Relaxed crystal structures

Pd6AgGa3 (C2/m), no spin, relaxed in PBE:
{"group": "C2/m", "cell": {"a": 13.948, "b": 4.053, "c": 5.613, "beta": 103.98}, "sites": [["Ga", "2a", 0, 0, 0], ["Ag", "2c", 0, 0, 0.5], ["Pd", "4i", 0.5817, 0, 0.8564], ["Pd", "4i", 0.6261, 0, 0.3883], ["Ga", "4i", 0.1951, 0, 0.6684], ["Pd", "4i", 0.2054, 0, 0.1347]]}

Pd3Ga (I4/mcm), relaxed in PBE:
{"group": "I4/mcm", "cell": {"a": 5.417, "c": 8.272}, "sites": [["Pd", "4a", 0, 0, 0.25], ["Ga", "4b", 0, 0.5, 0.25], ["Pd", "8h", 0.3053, 0.8053, 0]]}

Pd3Ga2 (Pnma), relaxed in PBE:
{"group": "Pnma", "cell": {"a": 5.538, "b": 3.985, "c": 13.759}, "sites": [["Ga", "4c", 0.6643, 0.25, 0.5493], ["Pd", "4c", 0.1399, 0.25, 0.5524], ["Ga", "4c", 0.0101, 0.75, 0.671], ["Pd", "4c", 0.4646, 0.75, 0.6339], ["Pd", "4c", 0.7539, 0.25, 0.7316]]}

Pd3Ga (Cmcm), relaxed in PBE:
{"group": "Cmcm", "cell": {"a": 7.185, "b": 5.857, "c": 5.747}, "sites": [["Pd", "4c", 0, 0.1979, 0.25], ["Pd", "8e", 0.2853, 0, 0], ["Ga", "4c", 0, 0.7683, 0.25]]}

Pd3Ga (Pnma), no spin, relaxed in PBE:
{"group": "Pnma", "cell": {"a": 5.446, "b": 8.246, "c": 5.417}, "sites": [["Pd", "8d", 0.1933, 0.0091, 0.3063], ["Pd", "4c", -0.0035, 0.25, 0.9788], ["Ga", "4c", 0.9747, 0.25, 0.4889]]}

Pd7Ga (P-6m2), relaxed in PBE:
{"group": "P-6m2", "cell": {"a": 5.534, "c": 4.595}, "sites": [["Ga", "1a", 0, 0, 0], ["Pd", "3j", 0.5005, 0.4995, 0], ["Pd", "3k", 0.1656, 0.8344, 0.5], ["Pd", "1f", "2/3", "1/3", 0.5]]}
